Relaxed structures: amorphous Hf39Al36Ti25 oxide

A learned potential made each cell by melting and quenching, and DFT then relaxed it at 0 K.

A cell of the glass, with its volume free (Al14Hf14O67Ti9), relaxed in r2SCAN+rVV10:
104
Lattice="10.4759 0 0 0 10.4759 0 0 0 10.4759" pbc="T T T"
O 5.709 1.511 0.014
O 6.086 9.233 0.024
O 10.451 6.364 0.109
Hf 7.708 2.545 0.179
O 8.29 4.655 0.157
O 3.06 8.789 0.227
O 9.25 9.154 0.327
Al 10.144 0.125 0.544
Ti 1.538 7.339 0.487
O 1.713 2.464 0.807
Hf 3.922 5.134 0.805
O 4.902 6.94 0.825
Al 7.001 5.77 0.919
O 7.876 7.281 0.911
O 8.666 0.98 1.109
Hf 3.729 1.599 1.077
O 5.798 4.493 1.201
O 10.365 4.1 1.647
O 2.124 5.829 1.592
Hf 7.534 9.196 1.561
O 1.029 8.152 1.936
O 7.585 3.023 2.13
Hf 4.343 8.461 2.129
O 4.044 10.403 2.182
O 0.098 0.033 2.259
O 4.983 2.209 2.524
Al 1.078 2.887 2.47
O 2.473 1.755 2.827
O 7.449 5.597 2.769
O 6.172 8.333 2.769
O 4.034 4.958 2.874
Al 9.175 0.911 3.012
Hf 8.956 4.065 3.148
O 7.607 0.034 3.189
Hf 5.815 3.91 3.222
O 8.965 8.258 3.3
Al 0.202 9.041 3.261
O 10.069 2.368 3.449
Ti 2.427 5.786 3.421
O 3.302 7.544 3.563
O 1.611 4.096 3.777
Ti 3.861 1.298 3.949
Al 8.012 6.839 3.963
O 7.432 3.295 4.498
O 1.108 6.703 4.493
O 9.137 5.528 4.644
O 1.396 9.406 4.55
Al 8.029 9.503 4.617
O 9.62 10.37 4.619
O 4.255 2.972 4.694
O 5.88 5.335 4.94
O 4.401 10.427 5.066
O 2.188 1.507 5.307
O 7.365 7.926 5.268
Hf 2.39 7.994 5.527
Hf 2.504 3.441 5.584
O 3.145 5.51 5.577
Al 0.031 6.03 5.753
O 4.398 7.884 5.89
Hf 0.66 0.39 6.001
Ti 6.973 4.137 6.038
Al 4.762 6.153 6.013
O 7.244 10.354 6.067
O 9.655 7.493 6.295
O 9.536 1.789 6.427
O 0.709 4.444 6.464
Hf 5.319 9.593 6.621
O 5.67 3.286 6.819
Al 7.921 7.515 7.031
O 7.294 5.83 7.056
O 1.413 6.885 7.112
O 1.678 9.418 7.091
Ti 8.413 0.659 7.295
O 8.233 3.497 7.305
O 9.717 9.901 7.402
O 3.203 3.503 7.551
O 1.034 1.961 7.678
Ti 10.074 3.336 7.718
Al 0.071 8.228 7.732
O 4.457 6.057 7.776
O 6.442 8.32 7.825
O 5.416 0.694 7.959
Hf 2.46 5.378 8.019
O 3.986 9.035 8.277
Hf 4.857 2.607 8.538
O 9.561 5.043 8.531
O 8.943 7.642 8.543
Ti 7.697 4.925 8.671
O 7.817 0.815 9.044
O 6.584 3.469 9.178
Hf 5.042 7.483 9.24
Ti 2.415 9.626 9.175
O 1.252 4.164 9.255
O 1.013 8.337 9.316
O 3.223 1.085 9.433
Ti 1.621 2.195 9.439
Al 6.216 0.16 9.466
O 9.716 2.76 9.636
O 6.52 6.12 9.581
O 3.004 6.31 9.738
O 0.919 0.398 9.84
O 3.849 3.437 10.201
Al 9.168 7.529 10.235
Al 10.167 4.555 10.327

A cell of the glass, with its volume free (Al12Hf14O64Ti9), relaxed in r2SCAN+rVV10:
99
Lattice="10.4354 0 0 0 10.4354 0 0 0 10.4354" pbc="T T T"
O 6.997 8.335 0.082
Al 3.023 6.771 0.203
O 4.237 8.129 0.306
O 1.341 2.669 0.352
O 4.445 2.601 0.504
O 2.363 0.334 0.67
Al 5.685 1.32 0.744
Hf 5.244 4.682 0.776
O 10.113 4.966 0.804
O 5.171 10.099 1.032
O 9.319 1.997 1.087
O 7.245 4.019 1.239
O 3.318 5.628 1.578
Hf 8.523 5.728 1.642
O 6.185 6.334 1.597
O 2.026 7.808 1.551
Ti 5.919 8.147 1.571
O 10.223 9.889 1.581
Hf 0.785 1.254 1.802
Hf 3.306 9.456 1.839
O 9.334 7.592 2.104
O 6.085 1.864 2.331
Al 0.556 8.443 2.448
Hf 8.013 2.556 2.531
Al 8.724 9.372 2.577
O 5.064 4.313 2.779
O 2.913 1.946 2.908
Al 4.561 2.62 2.896
O 6.992 8.878 2.895
O 4.632 7.756 3.02
O 8.376 0.636 3.071
Ti 2.394 6.138 3.125
O 8.942 4.274 3.228
O 1.244 4.747 3.185
O 1.793 9.964 3.189
O -0.001 2.179 3.499
O 4.36 10.212 3.464
Ti 5.461 6.015 3.685
O 7.318 6.012 3.718
O 1.224 7.455 3.893
O 9.781 9.302 4.048
Ti 0.129 3.923 4.289
O 3.566 5.573 4.409
Hf 3.037 0.803 4.642
O 4.934 2.448 4.608
Hf 5.708 9.267 4.583
O 7.59 2.681 4.661
Hf 9.16 0.783 4.962
Ti 7.764 4.623 4.957
O 7.176 0.021 5.21
O 5.878 4.811 5.195
O 9.457 5.37 5.28
O 1.079 0.716 5.435
O 5.577 7.466 5.42
Hf 0.85 8.876 5.361
O 2.87 2.652 5.62
Ti 4.176 4.068 5.673
O 9.848 2.573 5.896
O 1.199 4.394 5.924
O 2.748 9.319 5.894
O 4.768 0.254 5.981
Hf 6.176 1.703 6.055
Al 0.176 5.67 6.546
O 9.719 9.776 6.456
O 0.717 7.327 6.668
Hf 1.294 2.368 6.775
O 7.833 4.194 6.914
O 4.178 5.532 7.033
O 7.987 1.357 7.14
O 4.971 3.117 7.113
Al 5.258 6.965 7.076
Al 8.938 2.857 7.465
Ti 3.068 9.68 7.698
O 2.135 0.967 7.984
O 6.765 6.547 7.959
O 4.561 8.378 7.956
Ti 8.843 9.956 8.011
O 0.137 3.084 8.247
O 10.17 5.634 8.245
O 7.16 9.164 8.173
Al 4.29 4.439 8.421
Al 0.603 7.399 8.526
O 1.832 8.773 8.509
O 2.712 3.604 8.696
Ti 7.464 4.807 8.725
O 9.446 8.226 8.777
O 4.279 0.411 8.997
O 9.599 0.624 9.145
Al 7.814 7.565 9.075
O 8.348 3.213 9.163
O 5.895 4.131 9.256
Hf 5.563 9.42 9.413
Hf 2.851 1.8 9.733
Hf 0.747 4.447 9.696
O 4.173 5.667 9.75
O 1.604 6.373 9.652
Al 8.522 1.682 10.014
O 8.042 6.032 10.023
O 6.93 0.923 10.059

A cell of the glass, with its volume free (Al14Hf14O67Ti9), relaxed in r2SCAN+rVV10:
104
Lattice="10.501 0 0 0 10.501 0 0 0 10.501" pbc="T T T"
O 2.633 6.31 0.2
O 0.956 1.397 0.27
O 0.864 4.183 0.309
Ti 10.164 8.242 0.321
Al 10.324 2.687 0.405
O 8.528 7.452 0.493
O 6.549 5.874 0.991
O 4.599 10.016 1.018
Hf 2.769 0.435 1.311
Al 1.303 5.707 1.261
Hf 4.391 5.959 1.284
O 9.763 9.762 1.397
Ti 8.068 0.984 1.601
O 0.442 7.196 1.575
O 9.115 2.584 1.701
O 6.518 8.545 1.685
O 6.608 1.869 1.846
Hf 7.11 3.912 1.764
O 5.117 4.261 2.319
O 8.637 5.219 2.347
O 2.56 5.165 2.378
Hf 7.822 7.118 2.407
Al 4.988 9.043 2.485
O 1.118 0.478 2.598
O 3.009 2.089 2.56
O 3.994 7.508 2.609
Ti 10.23 9.901 3.148
O 3.414 9.829 3.158
O 8.477 0.236 3.265
Al 4.165 3.177 3.32
O 8.916 8.318 3.741
Al 1.47 1.796 3.793
O 7.446 3.561 3.78
O 0.812 3.455 3.868
O 0.297 5.913 3.893
O 6.413 6.986 3.856
O 5.79 9.797 3.938
Al 1.895 5.02 4.028
Al 2.834 8.159 3.955
Hf 9.401 4.357 4.094
O 1.035 8.737 4.141
O 5.14 2.085 4.38
Ti 7.479 9.744 4.64
Ti 4.267 0.385 4.71
O 0.103 0.86 4.724
O 3.304 4.006 4.691
O 2.672 6.532 4.869
O 2.561 1.095 5.072
O 8.574 5.902 5.195
Hf 10.146 7.355 5.311
O 7.451 0.871 5.482
Hf 6.826 2.847 5.538
O 3.323 9.04 5.473
O 8.962 3.035 5.622
O 5.938 4.754 5.666
Hf 6.716 6.655 5.712
O 7.457 8.594 6.043
Hf 1.385 10.047 5.972
Al 4.299 4.24 6.106
O 9.738 9.559 6.104
O 0.646 5.72 6.307
O 4.843 0.196 6.407
Hf 9.366 1.23 6.365
O 1.215 8.063 6.626
Ti 2.254 6.529 6.729
O 5.24 7.595 6.838
O 4.946 2.854 7.008
Al 4.16 9.046 7.122
O 9.296 7.214 7.28
O 0.549 0.979 7.39
O 3.923 5.374 7.364
O 7.453 3.002 7.73
O 2.614 10.19 7.659
O 8.167 0.316 7.838
Ti 8.675 8.944 7.83
O 10.137 4.013 7.986
Hf 4.134 1.156 8.161
Ti 10.317 5.784 8.16
O 3.185 7.672 8.198
Al 4.794 6.712 8.338
O 2.771 2.848 8.417
O 1.758 5.472 8.383
O 6.291 5.702 8.548
O 4.945 9.725 8.628
Hf 5.658 3.771 8.831
Al 8.619 3.791 8.864
O 7.362 8.179 8.944
Al 7.559 1.394 9.111
O 10.019 9.44 9.086
Hf 1.176 0.232 9.169
O 5.755 1.713 9.197
O 8.756 5.501 9.318
Ti 2.419 4.198 9.458
O 0.464 7.135 9.466
O 9.16 2.228 9.609
Al 2.169 7.645 9.659
Al 7.387 6.506 9.838
O 3.124 0.865 9.888
O 4.206 4.409 10.138
O 5.007 7.323 10.092
O 7.163 3.648 10.183
Hf 5.983 9.24 10.224
O 7.482 0.183 10.466
O 1.794 9.183 10.496

A cell of the glass, with its volume free (Al12Hf14O64Ti9), relaxed in r2SCAN+rVV10:
99
Lattice="10.4492 0 0 0 10.4492 0 0 0 10.4492" pbc="T T T"
O 7.43 3.886 0.107
O 9.295 9.12 0.311
Ti 5.712 0.596 0.583
O 2.892 6.338 0.793
Al 3.366 8.038 0.823
O 6.604 9.462 0.89
O 7.962 1.288 1.121
O 1.722 8.582 1.113
O 1.798 2.469 1.247
Al 1.139 6.691 1.207
O 8.808 5.354 1.345
Hf 3.102 4.305 1.573
Al 6.843 4.868 1.562
O 6.162 6.541 1.586
Ti 8.412 9.999 1.604
O 5.262 3.799 1.715
O 1.095 4.968 1.791
O 4.421 8.627 2.121
O 5.128 1.067 2.263
Al 9.968 4.433 2.345
O 10.084 10.394 2.425
Ti 1.035 9.358 2.731
O 2.259 0.361 2.832
O 0.555 7.364 2.822
O 10.112 2.771 2.876
Al 1.423 2.049 2.994
O 3.783 5.559 3.09
Hf 5.965 2.685 3.344
O 2.791 3.22 3.331
O 7.286 4.342 3.254
O 7.716 9.484 3.31
Hf 4.924 7.157 3.514
Hf 4.062 10.167 3.596
O 7.681 1.753 3.9
O 9.717 5.296 3.874
O 6.84 6.877 4.071
O 3.097 8.311 4.131
Al 9.442 2.011 4.416
Ti 7.997 5.703 4.516
Ti 0.417 6.656 4.549
O 5.432 0.937 4.642
O 0.77 9.238 4.6
O 0.797 1.755 4.702
Ti 7.248 10.43 4.689
Hf 3.3 4.537 4.844
O 5.46 8.952 4.778
O 5.157 3.425 4.969
O 1.523 5.361 5.108
O 9.052 0.414 5.263
O 9.18 7.188 5.321
O 3.064 0.219 5.42
O 4.514 6.152 5.405
Al 2.319 8.86 5.63
O 9.157 3.163 5.853
Hf 9.772 9.099 6.022
O 2.964 2.949 6.064
O 7.237 4.995 6.108
Hf 4.618 1.769 6.348
O 1.075 7.634 6.281
Hf 1.601 1.477 6.487
Al 5.174 8.659 6.503
O 7.659 9.318 6.466
Al 5.675 5.664 6.599
O 6.695 1.88 6.747
Al 7.565 3.374 6.715
O 3.466 8.57 6.986
O 0.643 10.239 7.148
O 6.15 7.282 7.154
Al 9.995 3.72 7.332
O 5.237 10.261 7.371
O 5.106 4.218 7.494
O 3.213 1.221 7.817
O 0.837 2.735 7.88
O 10.171 5.366 7.851
Al 7.753 7.822 7.866
Hf 7.162 0.295 8.032
O 2.788 5.826 8.015
O 9.521 8.263 7.959
Hf 1.126 6.819 8.162
O 8.424 3.565 8.264
Hf 3.316 9.851 8.69
O 8.974 0.804 8.828
Ti 4.01 4.82 8.864
O 1.658 8.619 8.963
O 6.99 8.986 8.956
O 7.737 6.581 9.218
Hf 10.403 9.77 9.228
O 6.505 1.507 9.512
O 1.365 0.684 9.718
O 5.167 5.828 9.689
Hf 9.083 5.205 9.769
O 4.32 8.323 9.813
O 2.952 3.703 9.938
Ti 1.373 2.489 9.957
Ti 8.24 2.343 10.07
O 0.268 6.456 10.09
O 10.037 3.195 10.237
O 4.167 0.329 10.277
Hf 6.15 7.551 10.285

A cell of the glass, with its volume free (Al14Hf14O67Ti9), relaxed in r2SCAN+rVV10:
104
Lattice="10.5637 0 0 0 10.5637 0 0 0 10.5637" pbc="T T T"
O 9.526 5.121 0.084
O 7.62 7.593 0.058
Hf 9.357 8.668 0.081
Al 1.829 4.619 0.54
Ti 5.709 7.378 0.679
Ti 1.955 9.856 0.706
O 1.25 0.959 0.835
O 3.638 4.575 0.794
O 4.053 1.876 1.035
O 6.998 0.872 1.22
O 0.596 8.697 1.216
Ti 5.205 0.08 1.329
O 5.825 9 1.432
O 7.766 4.583 1.691
Al 9.514 5.082 1.845
O 1.094 5.692 1.788
O 3.417 9.943 1.833
O 1.79 3.329 1.935
O 9.607 1.341 2.036
O 5.729 6.393 2.121
O 8.59 9.31 2.07
Ti 3.751 3.281 2.172
O 9.429 6.837 2.238
Al 8.198 0.459 2.437
O 5.519 3.377 2.803
Hf 0.935 7.449 2.847
Hf 0.665 1.88 2.891
O 10.149 3.9 2.972
O 5.204 0.648 3.109
Hf 6.609 5.07 3.34
O 2.817 7.802 3.345
Al 1.235 4.532 3.423
Ti 8.565 7.958 3.473
O 1.393 10.511 3.508
Ti 3.412 0.027 3.631
O 3.086 1.896 3.619
O 3.178 4.51 3.643
O 7.608 1.234 3.924
Al 6.006 2.05 3.898
O 10.22 8.497 4.158
O 7.022 8.573 4.174
O 1.199 6.062 4.377
O 8.103 6.124 4.371
Hf 3.244 6.343 4.623
O 1.291 3.254 4.703
O 7.358 3.613 4.679
O 5.285 5.808 4.718
O 10.112 1.295 4.865
O 4.256 9.768 4.938
Al 8.555 2.292 5.11
Al 3.169 3.065 5.134
Ti 0.339 10.167 5.07
O 4.986 2.423 5.314
Hf 5.719 8.56 5.614
O 9.484 3.592 6.04
O 3.434 4.675 6.188
Hf 8.152 5.094 6.169
O 4.079 7.394 6.187
O 1.638 10.184 6.215
Al 0.597 2.871 6.392
O 2.405 2.126 6.49
O 9.728 9.494 6.478
O 7.667 1.714 6.625
Al 5.096 5.642 6.581
Al 6.037 2.537 6.74
O 6.631 6.8 6.71
O 6.683 9.809 6.812
O 9.704 6.443 6.871
O 6.276 4.286 6.975
Al 2.617 0.599 7.326
O 1.575 7.607 7.449
O 1.024 4.278 7.47
Ti 10.364 7.957 7.514
O 3.825 9.832 7.637
Hf 8.707 0.203 7.685
O 10.378 1.573 7.673
O 5.092 1.519 7.848
Al 2.69 4.765 7.846
O 4.113 6.036 8.134
Ti 5.584 10.194 8.319
O 8.572 8.644 8.441
O 8.309 5.263 8.457
Hf 3.334 7.968 8.462
Hf 7.254 7.158 8.621
O 5.569 8.324 8.764
O 3.748 3.848 8.926
Hf 10.546 5.333 8.937
O 2.323 1.276 8.975
O 7.237 0.31 9.063
O 10.36 7.334 9.389
O 1.989 5.655 9.497
Hf 4.151 2.063 9.601
Hf 0.286 1.707 9.701
O 2.266 9.167 9.691
O 9.771 10.44 9.707
O 8.801 2.533 9.935
Al 4.249 5.416 9.854
O 6.078 5.694 9.915
O 4.884 0.124 10.03
O 6.202 2.855 10.019
O 0.798 3.58 10.066
Al 7.379 1.557 10.246
Hf 7.63 4.334 10.232
O 4.026 7.153 10.451
